Relaxed structures from a DFT study of an adlayer of CHC on Ru(10-15)

They can include metastable forms and reference structures, such as a clean host or a free molecule. Learned potentials proposed many of the starting structures, and made any amorphous part.

A slab (C30H15Ru80), relaxed in rev-vdW-DF2 with the first 40 atoms held:
125
Lattice="12.5651 0 0 -1.1695 10.7792 0 0 0 25" pbc="T T F"
Ru 6.883 0.747 6
Ru 6.591 3.442 6
Ru 6.299 6.136 6
Ru 6.006 8.831 6
Ru 0.308 0.034 6.134
Ru 0.016 2.728 6.134
Ru -0.276 5.423 6.134
Ru -0.569 8.118 6.134
Ru 4.544 1.856 6.803
Ru 4.252 4.551 6.803
Ru 3.96 7.246 6.803
Ru 3.667 9.941 6.803
Ru 10.535 1.143 6.937
Ru 10.242 3.838 6.937
Ru 9.95 6.533 6.937
Ru 9.657 9.227 6.937
Ru 2.498 0.271 7.607
Ru 2.205 2.966 7.607
Ru 1.913 5.661 7.607
Ru 1.621 8.355 7.607
Ru 8.196 2.252 7.741
Ru 7.903 4.947 7.741
Ru 7.611 7.642 7.741
Ru 7.318 10.337 7.741
Ru 0.159 1.381 8.411
Ru -0.134 4.075 8.411
Ru -0.426 6.77 8.411
Ru -0.718 9.465 8.411
Ru 6.149 0.667 8.544
Ru 5.857 3.362 8.544
Ru 5.564 6.057 8.544
Ru 5.272 8.752 8.544
Ru 10.385 2.49 9.214
Ru 10.092 5.185 9.214
Ru 9.8 7.88 9.214
Ru 9.508 10.574 9.214
Ru 3.81 1.777 9.348
Ru 3.518 4.471 9.348
Ru 3.225 7.166 9.348
Ru 2.933 9.861 9.348
Ru 8.32 0.907 9.991
Ru 8.02 3.591 9.996
Ru 7.736 6.294 9.958
Ru 7.443 8.973 9.96
Ru 1.759 0.187 10.137
Ru 1.473 2.898 10.138
Ru 1.192 5.577 10.133
Ru 0.888 8.282 10.132
Ru 5.693 4.687 10.8
Ru 5.383 7.404 10.85
Ru 5.094 10.109 10.806
Ru 5.977 2.013 10.864
Ru 11.675 3.998 10.935
Ru 11.379 6.687 10.924
Ru 11.078 9.376 10.933
Ru 11.959 1.296 11.029
Ru 3.979 0.437 11.6
Ru 3.724 3.148 11.613
Ru 3.43 5.815 11.602
Ru 3.128 8.522 11.609
Ru 9.655 2.402 11.721
Ru 9.379 5.086 11.702
Ru 9.071 7.809 11.696
Ru 8.766 10.493 11.709
Ru 1.622 1.545 12.436
Ru 1.343 4.241 12.53
Ru 1.048 6.93 12.506
Ru 0.724 9.643 12.527
Ru 6.959 6.209 12.61
Ru 6.737 8.87 12.588
Ru 7.675 0.819 12.758
Ru 7.36 3.522 12.765
C 8.895 6.426 13.136
C 9.316 3.735 13.227
C 8.664 9.098 13.204
C 9.645 1.035 13.257
C 2.103 8.428 13.346
C 2.97 0.36 13.377
Ru 11.743 2.619 13.448
C 2.694 2.998 13.353
C 2.468 5.736 13.364
Ru 10.834 10.727 13.448
Ru 4.636 7.389 13.537
Ru 4.211 9.993 13.543
Ru 5.128 1.916 13.614
Ru 11.419 5.357 13.593
Ru 11.118 7.989 13.589
Ru 4.856 4.688 13.97
C 6.126 10.169 14.035
C 6.906 4.803 14.127
C 7.093 2.116 14.208
C 9.766 6.507 14.232
C 0.185 6.838 14.229
C 10.567 1.152 14.322
C 10.209 3.817 14.306
C 0.359 4.065 14.308
C 9.568 9.219 14.278
C -0.268 9.581 14.309
C 3.929 0.421 14.417
C 3.583 3.064 14.436
C 3.056 8.512 14.374
C 3.323 5.966 14.453
C 6.531 6.001 14.639
C 5.891 8.934 14.61
C 0.173 3.058 15.161
C -0.684 10.508 15.169
C 6.277 1.96 15.257
H 9.427 6.461 15.274
C -0.636 6.742 15.255
H 9.278 9.285 15.335
H 10.3 1.127 15.386
H 9.929 3.695 15.359
H 2.809 8.478 15.446
H 3.679 0.343 15.486
H 3.262 2.921 15.473
H 2.979 6.111 15.486
H 6.664 6.504 15.595
H 6.203 8.598 15.606
C 4.957 4.5 15.963
H 0.544 0.054 16.205
H 0.331 2.744 16.19
H 6.254 1.867 16.34
H 11.804 6.728 16.332
C 5.017 4.434 17.185
H 5.067 4.367 18.252

A slab (C32H16Ru80), relaxed in rev-vdW-DF2 with the first 40 atoms held:
128
Lattice="12.5651 0 0 -1.1695 10.7792 0 0 0 25" pbc="T T F"
Ru 6.883 0.747 6
Ru 6.591 3.442 6
Ru 6.299 6.136 6
Ru 6.006 8.831 6
Ru 0.308 0.034 6.134
Ru 0.016 2.728 6.134
Ru -0.276 5.423 6.134
Ru -0.569 8.118 6.134
Ru 4.544 1.856 6.803
Ru 4.252 4.551 6.803
Ru 3.96 7.246 6.803
Ru 3.667 9.941 6.803
Ru 10.535 1.143 6.937
Ru 10.242 3.838 6.937
Ru 9.95 6.533 6.937
Ru 9.657 9.227 6.937
Ru 2.498 0.271 7.607
Ru 2.205 2.966 7.607
Ru 1.913 5.661 7.607
Ru 1.621 8.355 7.607
Ru 8.196 2.252 7.741
Ru 7.903 4.947 7.741
Ru 7.611 7.642 7.741
Ru 7.318 10.337 7.741
Ru 0.159 1.381 8.411
Ru -0.134 4.075 8.411
Ru -0.426 6.77 8.411
Ru -0.718 9.465 8.411
Ru 6.149 0.667 8.544
Ru 5.857 3.362 8.544
Ru 5.564 6.057 8.544
Ru 5.272 8.752 8.544
Ru 10.385 2.49 9.214
Ru 10.092 5.185 9.214
Ru 9.8 7.88 9.214
Ru 9.508 10.574 9.214
Ru 3.81 1.777 9.348
Ru 3.518 4.471 9.348
Ru 3.225 7.166 9.348
Ru 2.933 9.861 9.348
Ru 8.321 0.913 9.987
Ru 8.015 3.597 9.996
Ru 7.742 6.291 9.953
Ru 7.445 8.985 9.958
Ru 1.76 0.176 10.139
Ru 1.468 2.896 10.14
Ru 1.198 5.574 10.133
Ru 0.891 8.278 10.133
Ru 5.683 4.691 10.81
Ru 5.399 7.425 10.804
Ru 5.09 10.094 10.812
Ru 5.982 2.029 10.863
Ru 11.668 3.995 10.944
Ru 11.38 6.689 10.926
Ru 11.08 9.382 10.936
Ru 11.938 1.302 11.033
Ru 3.995 0.422 11.602
Ru 3.72 3.131 11.61
Ru 3.467 5.834 11.597
Ru 3.152 8.512 11.581
Ru 9.624 2.413 11.741
Ru 9.367 5.082 11.706
Ru 9.077 7.821 11.688
Ru 8.749 10.499 11.718
Ru 1.611 1.522 12.428
Ru 1.352 4.231 12.527
Ru 1.077 6.923 12.496
Ru 0.751 9.611 12.53
Ru 6.957 6.258 12.584
Ru 6.719 8.893 12.611
Ru 7.63 0.85 12.768
Ru 7.298 3.573 12.828
C 8.908 6.437 13.112
C 8.666 9.099 13.196
C 9.601 1.04 13.276
C 9.258 3.745 13.259
C 2.49 5.726 13.342
C 2.184 8.394 13.347
C 2.959 0.341 13.369
Ru 11.734 2.619 13.441
C 2.682 2.959 13.351
Ru 10.836 10.731 13.439
Ru 5.14 1.866 13.539
Ru 11.43 5.356 13.57
Ru 11.135 7.99 13.571
Ru 4.198 9.954 13.551
Ru 4.793 4.57 13.957
Ru 4.858 7.33 14.14
C 6.067 10.201 14.067
C 7.054 2.145 14.207
C 6.779 4.956 14.171
C 9.785 6.508 14.206
C 0.201 6.832 14.214
C 10.555 1.149 14.316
C 10.2 3.827 14.299
C 0.362 4.056 14.301
C 9.578 9.213 14.266
C -0.259 9.579 14.302
C 3.937 0.399 14.393
C 3.578 2.956 14.433
C 3.065 8.495 14.443
C 3.293 5.856 14.485
C 6.768 6.268 14.621
C 6.255 8.968 14.667
C 0.155 3.064 15.164
C -0.622 6.745 15.238
C -0.678 10.506 15.16
H 9.46 6.453 15.251
H 9.298 9.278 15.325
H 10.308 1.126 15.385
H 9.952 3.715 15.361
H 7.342 6.74 15.421
H 3.694 0.351 15.466
C 6.465 1.997 15.48
H 3.274 2.767 15.471
H 2.884 5.83 15.502
H 2.705 8.599 15.476
C 5.377 4.062 15.643
H 6.846 8.767 15.567
H 6.577 1.029 15.984
C 4.831 7.257 16.127
H 0.562 0.062 16.192
H 0.29 2.76 16.198
C 6.007 3.119 16.332
H 11.816 6.729 16.315
C 4.812 7.179 17.348
H 6.143 3.101 17.415
H 4.779 7.125 18.417

A slab (C32H16Ru80), relaxed in rev-vdW-DF2 with the first 40 atoms held:
128
Lattice="12.5651 0 0 -1.1695 10.7792 0 0 0 25" pbc="T T F"
Ru 6.883 0.747 6
Ru 6.591 3.442 6
Ru 6.299 6.136 6
Ru 6.006 8.831 6
Ru 0.308 0.034 6.134
Ru 0.016 2.728 6.134
Ru -0.276 5.423 6.134
Ru -0.569 8.118 6.134
Ru 4.544 1.856 6.803
Ru 4.252 4.551 6.803
Ru 3.96 7.246 6.803
Ru 3.667 9.941 6.803
Ru 10.535 1.143 6.937
Ru 10.242 3.838 6.937
Ru 9.95 6.533 6.937
Ru 9.657 9.227 6.937
Ru 2.498 0.271 7.607
Ru 2.205 2.966 7.607
Ru 1.913 5.661 7.607
Ru 1.621 8.355 7.607
Ru 8.196 2.252 7.741
Ru 7.903 4.947 7.741
Ru 7.611 7.642 7.741
Ru 7.318 10.337 7.741
Ru 0.159 1.381 8.411
Ru -0.134 4.075 8.411
Ru -0.426 6.77 8.411
Ru -0.718 9.465 8.411
Ru 6.149 0.667 8.544
Ru 5.857 3.362 8.544
Ru 5.564 6.057 8.544
Ru 5.272 8.752 8.544
Ru 10.385 2.49 9.214
Ru 10.092 5.185 9.214
Ru 9.8 7.88 9.214
Ru 9.508 10.574 9.214
Ru 3.81 1.777 9.348
Ru 3.518 4.471 9.348
Ru 3.225 7.166 9.348
Ru 2.933 9.861 9.348
Ru 8.316 0.91 9.992
Ru 8.021 3.595 9.992
Ru 7.736 6.295 9.96
Ru 7.438 8.973 9.957
Ru 1.766 0.18 10.133
Ru 1.471 2.898 10.133
Ru 1.187 5.574 10.129
Ru 0.892 8.285 10.13
Ru 5.696 4.69 10.798
Ru 5.38 7.407 10.843
Ru 5.112 10.111 10.805
Ru 5.973 2.011 10.868
Ru 11.67 3.997 10.932
Ru 11.374 6.69 10.927
Ru 11.078 9.376 10.931
Ru 11.951 1.294 11.025
Ru 4.016 0.422 11.603
Ru 3.721 3.144 11.604
Ru 3.431 5.825 11.598
Ru 3.137 8.522 11.598
Ru 9.657 2.409 11.714
Ru 9.374 5.091 11.702
Ru 9.054 7.81 11.694
Ru 8.756 10.494 11.705
Ru 1.617 1.539 12.414
Ru 1.329 4.232 12.516
Ru 1.046 6.932 12.496
Ru 0.736 9.627 12.518
Ru 6.947 6.22 12.612
Ru 6.693 8.886 12.633
Ru 7.676 0.827 12.781
Ru 7.356 3.531 12.762
C 8.887 6.431 13.139
C 9.659 1.047 13.242
C 9.315 3.738 13.221
C 8.653 9.098 13.19
C 2.966 0.347 13.336
C 2.683 2.99 13.337
C 2.439 5.711 13.346
C 2.143 8.425 13.346
Ru 11.741 2.619 13.449
Ru 10.831 10.723 13.442
Ru 4.598 7.317 13.497
Ru 5.116 1.919 13.604
Ru 11.416 5.36 13.588
Ru 11.115 7.99 13.58
Ru 4.85 4.669 13.972
Ru 4.286 9.96 13.966
C 6.916 4.815 14.122
C 6.342 10.253 14.132
C 7.074 2.132 14.202
C 9.762 6.51 14.231
C 0.185 6.842 14.223
C 10.568 1.15 14.32
C 10.207 3.818 14.303
C 0.354 4.066 14.302
C 9.559 9.22 14.265
C -0.263 9.579 14.295
C 3.847 0.471 14.421
C 3.565 3.057 14.425
C 3.299 5.92 14.436
C 3.032 8.412 14.433
C 6.496 5.99 14.647
C 6.172 9.016 14.657
C 0.169 3.063 15.16
C -0.636 6.75 15.248
C -0.681 10.504 15.157
C 6.254 2.052 15.257
H 9.427 6.464 15.274
H 9.268 9.284 15.321
H 10.29 1.119 15.38
H 9.926 3.697 15.355
H 3.506 0.535 15.46
H 3.243 2.918 15.463
H 2.957 6.052 15.47
H 2.728 8.214 15.469
H 6.607 6.483 15.61
H 6.372 8.559 15.624
C 4.926 4.504 15.969
C 4.327 10.147 15.962
H 0.566 0.058 16.189
H 0.323 2.759 16.192
H 6.199 2.058 16.34
H 11.804 6.739 16.325
C 4.95 4.466 17.192
C 4.345 10.199 17.185
H 4.974 4.417 18.261
H 4.36 10.26 18.254
